Relaxed structures from a DFT study of CH3C(CH2)NH2 adsorbed on Si-terminated CoSi2(111)

They can include metastable forms and reference structures, such as a clean host or a free molecule. Learned potentials proposed many of the starting structures, and made any amorphous part.

A slab (C3Co36H7NSi72), relaxed in rev-vdW-DF2 with the first 54 atoms held:
119
Lattice="11.3475 0 0 -5.6737 9.8272 0 0 0 27.5" pbc="T T F"
Si 0 2.184 6
Si 3.783 2.184 6
Si 7.565 2.184 6
Si -1.891 5.46 6
Si 1.891 5.46 6
Si 5.674 5.46 6
Si -3.782 8.735 6
Si 0 8.735 6
Si 3.783 8.735 6
Co 1.891 1.092 6.772
Co 5.674 1.092 6.772
Co 9.456 1.092 6.772
Co 0 4.368 6.772
Co 3.783 4.368 6.772
Co 7.565 4.368 6.772
Co -1.891 7.643 6.772
Co 1.891 7.643 6.772
Co 5.674 7.643 6.772
Si 0 0 7.544
Si 3.783 0 7.544
Si 7.565 0 7.544
Si -1.891 3.276 7.544
Si 1.891 3.276 7.544
Si 5.674 3.276 7.544
Si -3.783 6.552 7.544
Si 0 6.552 7.544
Si 3.783 6.552 7.544
Si 1.891 1.092 9.088
Si 5.674 1.092 9.088
Si 9.456 1.092 9.088
Si 0 4.368 9.088
Si 3.783 4.368 9.088
Si 7.565 4.368 9.088
Si -1.891 7.643 9.088
Si 1.891 7.643 9.088
Si 5.674 7.643 9.088
Co 0 0 9.861
Co 3.783 0 9.861
Co 7.565 0 9.861
Co -1.891 3.276 9.861
Co 1.891 3.276 9.861
Co 5.674 3.276 9.861
Co -3.783 6.552 9.861
Co 0 6.552 9.861
Co 3.783 6.552 9.861
Si 0 2.184 10.633
Si 3.783 2.184 10.633
Si 7.565 2.184 10.633
Si -1.891 5.46 10.633
Si 1.891 5.46 10.633
Si 5.674 5.46 10.633
Si -3.782 8.735 10.633
Si 0 8.735 10.633
Si 3.783 8.735 10.633
Si -1.858 3.256 12.191
Si 1.924 3.257 12.193
Si 5.703 3.26 12.188
Si -3.752 6.532 12.193
Si 0.034 6.532 12.195
Si 3.814 6.532 12.193
Si -5.641 9.806 12.183
Si -1.858 9.809 12.194
Si 1.925 9.806 12.192
Co 0.031 2.166 12.945
Co 3.815 2.17 12.934
Co 7.587 2.169 12.926
Co -1.861 5.441 12.941
Co 1.92 5.442 12.947
Co 5.7 5.44 12.933
Co -3.751 8.716 12.943
Co 0.032 8.717 12.943
Co 3.812 8.714 12.945
Si 1.915 1.076 13.698
Si 5.697 1.078 13.71
Si 9.478 1.078 13.683
Si 0.025 4.353 13.714
Si 3.807 4.353 13.718
Si 7.587 4.353 13.706
Si -1.865 7.628 13.71
Si 1.918 7.629 13.721
Si 5.699 7.631 13.707
Si 3.81 2.175 15.246
Si 7.574 2.175 15.238
Si 5.693 5.444 15.243
Si 0.024 2.165 15.272
Si -1.863 5.441 15.256
Si 1.921 5.447 15.267
Si -3.757 8.722 15.267
Si 0.031 8.721 15.26
Si 3.814 8.724 15.271
Co 1.917 1.078 15.99
Co 5.692 1.083 16.016
Co 9.462 1.09 15.961
Co 0.025 4.356 16.021
Co 3.81 4.356 16.028
Co 7.581 4.351 16.009
Co -1.861 7.626 16.015
Co 1.921 7.63 16.031
Co 5.702 7.632 16.005
Si -3.765 6.53 16.646
Si 0.004 0.006 16.737
Si 7.579 0 16.675
Si -1.882 3.266 16.668
Si 1.913 3.26 16.676
Si 5.692 3.265 16.698
Si 0.021 6.542 16.696
Si 3.814 6.543 16.694
Si -1.873 9.819 16.665
C 11.082 0.081 18.781
H 4.519 9.274 18.888
H -0.475 1.136 18.992
H 6.203 7.47 18.955
H 2.079 1.371 19.231
C -4.747 9.416 19.402
N -4.529 8.111 19.471
H -3.602 7.753 19.695
C 1.967 0.52 19.92
H 2.944 0.032 20.042
H 1.641 0.919 20.895

A slab (C3Co36H7NSi72), relaxed in rev-vdW-DF2 with the first 54 atoms held:
119
Lattice="11.3475 0 0 -5.6737 9.8272 0 0 0 27.5" pbc="T T F"
Si 0 2.184 6
Si 3.783 2.184 6
Si 7.565 2.184 6
Si -1.891 5.46 6
Si 1.891 5.46 6
Si 5.674 5.46 6
Si -3.782 8.735 6
Si 0 8.735 6
Si 3.783 8.735 6
Co 1.891 1.092 6.772
Co 5.674 1.092 6.772
Co 9.456 1.092 6.772
Co 0 4.368 6.772
Co 3.783 4.368 6.772
Co 7.565 4.368 6.772
Co -1.891 7.643 6.772
Co 1.891 7.643 6.772
Co 5.674 7.643 6.772
Si 0 0 7.544
Si 3.783 0 7.544
Si 7.565 0 7.544
Si -1.891 3.276 7.544
Si 1.891 3.276 7.544
Si 5.674 3.276 7.544
Si -3.783 6.552 7.544
Si 0 6.552 7.544
Si 3.783 6.552 7.544
Si 1.891 1.092 9.088
Si 5.674 1.092 9.088
Si 9.456 1.092 9.088
Si 0 4.368 9.088
Si 3.783 4.368 9.088
Si 7.565 4.368 9.088
Si -1.891 7.643 9.088
Si 1.891 7.643 9.088
Si 5.674 7.643 9.088
Co 0 0 9.861
Co 3.783 0 9.861
Co 7.565 0 9.861
Co -1.891 3.276 9.861
Co 1.891 3.276 9.861
Co 5.674 3.276 9.861
Co -3.783 6.552 9.861
Co 0 6.552 9.861
Co 3.783 6.552 9.861
Si 0 2.184 10.633
Si 3.783 2.184 10.633
Si 7.565 2.184 10.633
Si -1.891 5.46 10.633
Si 1.891 5.46 10.633
Si 5.674 5.46 10.633
Si -3.782 8.735 10.633
Si 0 8.735 10.633
Si 3.783 8.735 10.633
Si 3.749 6.505 12.145
Si 0.024 0.038 12.153
Si 7.546 0.001 12.18
Si 5.692 3.248 12.185
Si -1.852 3.27 12.196
Si 1.923 3.261 12.202
Si -3.715 6.522 12.162
Si 0.033 6.539 12.199
Si -1.885 9.803 12.204
Co 7.583 2.18 12.931
Co 5.692 5.429 12.926
Co 3.75 8.743 12.894
Co 0.033 2.175 12.988
Co 3.808 2.169 12.957
Co 1.91 5.442 12.974
Co -1.853 5.455 12.972
Co -3.787 8.709 13.019
Co 0.009 8.719 12.962
Si 5.62 7.628 13.276
Si 1.925 1.098 13.747
Si 5.695 1.082 13.723
Si 9.465 1.086 13.666
Si 0.03 4.361 13.744
Si 3.804 4.354 13.733
Si 7.594 4.354 13.681
Si 1.907 7.637 13.728
Si -1.858 7.632 13.755
Si 7.628 2.183 15.242
Si 5.741 5.407 15.244
Si 3.85 8.747 15.215
Si 0.086 2.195 15.327
Si 3.84 2.217 15.287
Si -1.8 5.46 15.297
Si 1.956 5.459 15.296
Si 0.079 8.709 15.289
Si -3.591 8.822 15.345
Co 5.862 7.672 15.388
Co 9.534 1.084 15.949
Co 5.739 1.091 16.028
Co 7.639 4.371 15.979
Co 1.962 1.121 16.074
Co 0.072 4.378 16.058
Co 3.865 4.435 16.061
Co -1.815 7.63 16.096
Co 2.036 7.63 16.05
Si 7.534 6.586 16.595
Si 7.627 0.011 16.655
Si -1.856 3.256 16.672
Si 1.991 3.297 16.737
Si 5.742 3.269 16.686
Si 0.101 6.59 16.735
Si 4.098 6.703 16.694
Si 5.731 9.683 16.655
Si 3.871 0.024 16.759
N 6.477 6.621 18.319
C 5.109 7.297 18.347
C 5.346 8.821 18.37
H 6.354 5.613 18.512
H 4.434 9.309 18.747
H 7.057 6.997 19.087
H -5.198 9.065 19.094
H 4.263 5.735 19.621
C 4.385 6.831 19.612
H 3.38 7.277 19.647
H 4.926 7.137 20.526

A slab (C3Co36H7NSi72), relaxed in rev-vdW-DF2 with the first 54 atoms held:
119
Lattice="11.3475 0 0 -5.6737 9.8272 0 0 0 27.5" pbc="T T F"
Si 0 2.184 6
Si 3.783 2.184 6
Si 7.565 2.184 6
Si -1.891 5.46 6
Si 1.891 5.46 6
Si 5.674 5.46 6
Si -3.782 8.735 6
Si 0 8.735 6
Si 3.783 8.735 6
Co 1.891 1.092 6.772
Co 5.674 1.092 6.772
Co 9.456 1.092 6.772
Co 0 4.368 6.772
Co 3.783 4.368 6.772
Co 7.565 4.368 6.772
Co -1.891 7.643 6.772
Co 1.891 7.643 6.772
Co 5.674 7.643 6.772
Si 0 0 7.544
Si 3.783 0 7.544
Si 7.565 0 7.544
Si -1.891 3.276 7.544
Si 1.891 3.276 7.544
Si 5.674 3.276 7.544
Si -3.783 6.552 7.544
Si 0 6.552 7.544
Si 3.783 6.552 7.544
Si 1.891 1.092 9.088
Si 5.674 1.092 9.088
Si 9.456 1.092 9.088
Si 0 4.368 9.088
Si 3.783 4.368 9.088
Si 7.565 4.368 9.088
Si -1.891 7.643 9.088
Si 1.891 7.643 9.088
Si 5.674 7.643 9.088
Co 0 0 9.861
Co 3.783 0 9.861
Co 7.565 0 9.861
Co -1.891 3.276 9.861
Co 1.891 3.276 9.861
Co 5.674 3.276 9.861
Co -3.783 6.552 9.861
Co 0 6.552 9.861
Co 3.783 6.552 9.861
Si 0 2.184 10.633
Si 3.783 2.184 10.633
Si 7.565 2.184 10.633
Si -1.891 5.46 10.633
Si 1.891 5.46 10.633
Si 5.674 5.46 10.633
Si -3.782 8.735 10.633
Si 0 8.735 10.633
Si 3.783 8.735 10.633
Si -1.869 3.263 12.18
Si 1.915 3.259 12.189
Si 5.709 3.26 12.195
Si -3.761 6.526 12.186
Si 0.01 6.523 12.193
Si 3.816 6.529 12.191
Si -5.649 9.812 12.188
Si -1.863 9.807 12.186
Si 1.93 9.824 12.194
Co 0.022 2.171 12.941
Co 3.804 2.163 12.932
Co 1.913 5.444 12.931
Co 5.699 5.44 12.948
Co -3.762 8.719 12.936
Co 0.036 8.722 12.925
Co 3.815 8.713 12.93
Co 7.596 2.18 12.962
Co -1.887 5.433 12.98
Si 1.907 1.079 13.695
Si 5.699 1.082 13.7
Si 9.48 1.079 13.695
Si 0.015 4.354 13.695
Si 3.799 4.353 13.697
Si -1.869 7.632 13.665
Si 1.919 7.631 13.693
Si 5.702 7.627 13.716
Si 7.573 4.355 13.772
Si 3.78 2.156 15.232
Si 1.902 5.448 15.24
Si -3.764 8.749 15.245
Si 0.046 8.73 15.232
Si 3.824 8.716 15.239
Si 0.029 2.167 15.259
Si 7.607 2.21 15.294
Si -1.927 5.415 15.312
Si 5.671 5.451 15.258
Co -1.856 7.654 15.934
Co 1.907 1.085 16.008
Co 5.702 1.074 16.001
Co 9.485 1.076 15.983
Co 0.003 4.358 15.986
Co 3.78 4.359 16.002
Co 1.93 7.635 15.997
Co 5.712 7.618 16.036
Co 7.486 4.377 16.184
Si 5.6 3.216 16.599
Si 0.031 6.559 16.622
Si 1.892 3.277 16.678
Si 3.792 6.548 16.683
Si -3.737 6.616 16.69
Si -5.664 9.811 16.685
Si -1.87 9.817 16.662
Si 1.916 9.81 16.657
Si -1.837 3.233 16.77
C 7.711 4.587 18.266
N -3.155 6.025 18.432
H -2.125 6.098 18.422
C 8.827 3.581 18.543
H 8.384 2.635 18.893
H 5.709 5.156 18.952
H 6.115 3.442 19.204
C 6.526 4.462 19.213
H -1.776 3.911 19.292
H -3.501 6.476 19.292
H 6.851 4.676 20.252

A slab (C3Co36H7NSi72), relaxed in rev-vdW-DF2 with the first 54 atoms held:
119
Lattice="11.3475 0 0 -5.6737 9.8272 0 0 0 27.5" pbc="T T F"
Si 0 2.184 6
Si 3.783 2.184 6
Si 7.565 2.184 6
Si -1.891 5.46 6
Si 1.891 5.46 6
Si 5.674 5.46 6
Si -3.782 8.735 6
Si 0 8.735 6
Si 3.783 8.735 6
Co 1.891 1.092 6.772
Co 5.674 1.092 6.772
Co 9.456 1.092 6.772
Co 0 4.368 6.772
Co 3.783 4.368 6.772
Co 7.565 4.368 6.772
Co -1.891 7.643 6.772
Co 1.891 7.643 6.772
Co 5.674 7.643 6.772
Si 0 0 7.544
Si 3.783 0 7.544
Si 7.565 0 7.544
Si -1.891 3.276 7.544
Si 1.891 3.276 7.544
Si 5.674 3.276 7.544
Si -3.783 6.552 7.544
Si 0 6.552 7.544
Si 3.783 6.552 7.544
Si 1.891 1.092 9.088
Si 5.674 1.092 9.088
Si 9.456 1.092 9.088
Si 0 4.368 9.088
Si 3.783 4.368 9.088
Si 7.565 4.368 9.088
Si -1.891 7.643 9.088
Si 1.891 7.643 9.088
Si 5.674 7.643 9.088
Co 0 0 9.861
Co 3.783 0 9.861
Co 7.565 0 9.861
Co -1.891 3.276 9.861
Co 1.891 3.276 9.861
Co 5.674 3.276 9.861
Co -3.783 6.552 9.861
Co 0 6.552 9.861
Co 3.783 6.552 9.861
Si 0 2.184 10.633
Si 3.783 2.184 10.633
Si 7.565 2.184 10.633
Si -1.891 5.46 10.633
Si 1.891 5.46 10.633
Si 5.674 5.46 10.633
Si -3.782 8.735 10.633
Si 0 8.735 10.633
Si 3.783 8.735 10.633
Si -1.859 3.255 12.182
Si 1.925 3.257 12.194
Si 5.708 3.254 12.192
Si -3.749 6.531 12.191
Si 0.033 6.532 12.193
Si 3.812 6.535 12.188
Si -5.643 9.808 12.193
Si -1.857 9.808 12.194
Si 1.923 9.808 12.193
Co 0.032 2.164 12.943
Co 3.815 2.166 12.944
Co 7.595 2.163 12.945
Co -1.86 5.442 12.945
Co 1.924 5.446 12.934
Co 5.697 5.445 12.926
Co -3.752 8.717 12.941
Co 0.029 8.718 12.947
Co 3.809 8.716 12.933
Si 1.918 1.077 13.71
Si 5.7 1.078 13.721
Si 9.481 1.08 13.707
Si 0.025 4.352 13.697
Si 3.806 4.354 13.71
Si 7.587 4.353 13.684
Si -1.866 7.629 13.713
Si 1.916 7.629 13.718
Si 5.696 7.629 13.706
Si 1.919 5.451 15.246
Si 5.684 5.45 15.238
Si 3.803 8.72 15.243
Si 0.026 2.171 15.267
Si 3.814 2.17 15.26
Si 7.597 2.172 15.271
Si -1.867 5.441 15.272
Si -3.754 8.717 15.256
Si 0.03 8.723 15.267
Co 1.922 1.074 16.015
Co 5.704 1.079 16.031
Co 9.485 1.081 16.005
Co 0.026 4.354 15.989
Co 3.802 4.359 16.016
Co 7.571 4.365 15.963
Co -1.866 7.631 16.02
Co 1.92 7.632 16.028
Co 5.69 7.626 16.009
Si -5.655 9.805 16.646
Si -1.886 3.283 16.737
Si 1.91 3.268 16.664
Si 5.689 3.275 16.675
Si -3.773 6.542 16.668
Si 0.023 6.536 16.675
Si 3.802 6.541 16.697
Si -1.869 9.818 16.696
Si 1.923 9.818 16.694
C 9.202 3.359 18.782
H 8.322 2.714 18.896
H 10.031 0.931 18.956
H -2.366 4.411 18.992
H 0.185 4.68 19.222
C -0.944 2.883 19.397
N -0.707 1.581 19.467
H 0.226 1.237 19.686
C 0.086 3.828 19.911
H 1.07 3.353 20.031
H -0.242 4.223 20.887

A slab (C3Co36H7NSi72), relaxed in rev-vdW-DF2 with the first 54 atoms held:
119
Lattice="11.3475 0 0 -5.6737 9.8272 0 0 0 27.5" pbc="T T F"
Si 0 2.184 6
Si 3.783 2.184 6
Si 7.565 2.184 6
Si -1.891 5.46 6
Si 1.891 5.46 6
Si 5.674 5.46 6
Si -3.782 8.735 6
Si 0 8.735 6
Si 3.783 8.735 6
Co 1.891 1.092 6.772
Co 5.674 1.092 6.772
Co 9.456 1.092 6.772
Co 0 4.368 6.772
Co 3.783 4.368 6.772
Co 7.565 4.368 6.772
Co -1.891 7.643 6.772
Co 1.891 7.643 6.772
Co 5.674 7.643 6.772
Si 0 0 7.544
Si 3.783 0 7.544
Si 7.565 0 7.544
Si -1.891 3.276 7.544
Si 1.891 3.276 7.544
Si 5.674 3.276 7.544
Si -3.783 6.552 7.544
Si 0 6.552 7.544
Si 3.783 6.552 7.544
Si 1.891 1.092 9.088
Si 5.674 1.092 9.088
Si 9.456 1.092 9.088
Si 0 4.368 9.088
Si 3.783 4.368 9.088
Si 7.565 4.368 9.088
Si -1.891 7.643 9.088
Si 1.891 7.643 9.088
Si 5.674 7.643 9.088
Co 0 0 9.861
Co 3.783 0 9.861
Co 7.565 0 9.861
Co -1.891 3.276 9.861
Co 1.891 3.276 9.861
Co 5.674 3.276 9.861
Co -3.783 6.552 9.861
Co 0 6.552 9.861
Co 3.783 6.552 9.861
Si 0 2.184 10.633
Si 3.783 2.184 10.633
Si 7.565 2.184 10.633
Si -1.891 5.46 10.633
Si 1.891 5.46 10.633
Si 5.674 5.46 10.633
Si -3.782 8.735 10.633
Si 0 8.735 10.633
Si 3.783 8.735 10.633
Si -1.858 3.258 12.193
Si 1.926 3.256 12.193
Si 5.707 3.252 12.189
Si -3.75 6.535 12.192
Si 0.033 6.534 12.194
Si 3.817 6.534 12.192
Si -5.64 9.812 12.183
Si -1.858 9.808 12.193
Si 1.925 9.807 12.192
Co 0.032 2.171 12.944
Co 3.816 2.166 12.933
Co 7.592 2.167 12.933
Co -1.862 5.446 12.943
Co 1.922 5.444 12.942
Co 5.705 5.434 12.928
Co -3.75 8.72 12.944
Co 0.03 8.718 12.946
Co 3.813 8.719 12.945
Si 1.914 1.077 13.706
Si 5.699 1.078 13.716
Si 9.483 1.078 13.698
Si 0.024 4.356 13.71
Si 3.809 4.351 13.709
Si 7.59 4.351 13.71
Si -1.868 7.632 13.72
Si 1.916 7.631 13.714
Si 5.7 7.627 13.684
Si 3.811 2.167 15.243
Si 7.584 2.17 15.247
Si 5.702 5.431 15.238
Si 0.022 2.171 15.267
Si -1.87 5.452 15.26
Si 1.919 5.452 15.257
Si -3.763 8.727 15.27
Si 0.021 8.725 15.265
Si 3.811 8.724 15.273
Co 1.91 1.085 16.003
Co 5.694 1.083 16.025
Co 9.478 1.083 15.99
Co 7.586 4.349 16.015
Co 0.023 4.366 16.015
Co 3.812 4.351 16.014
Co -1.873 7.638 16.03
Co 1.912 7.634 16.02
Co 5.695 7.611 15.963
Si 1.916 3.272 16.646
Si 3.793 0.004 16.693
Si -1.874 3.268 16.666
Si 5.692 3.266 16.697
Si -3.773 6.534 16.672
Si 0.015 6.546 16.696
Si 3.804 6.536 16.667
Si 1.911 9.825 16.679
Si 5.686 9.799 16.737
C 5.759 9.526 18.781
H -4.605 9.051 18.884
H 1.846 1.562 18.957
H 4.935 8.836 18.993
H 9.18 1.145 19.23
C -0.052 0.98 19.404
N 0.99 1.796 19.474
H 0.861 2.78 19.702
C 9.98 1.448 19.922
H -1.405 2.539 20.05
H 9.78 0.967 20.894
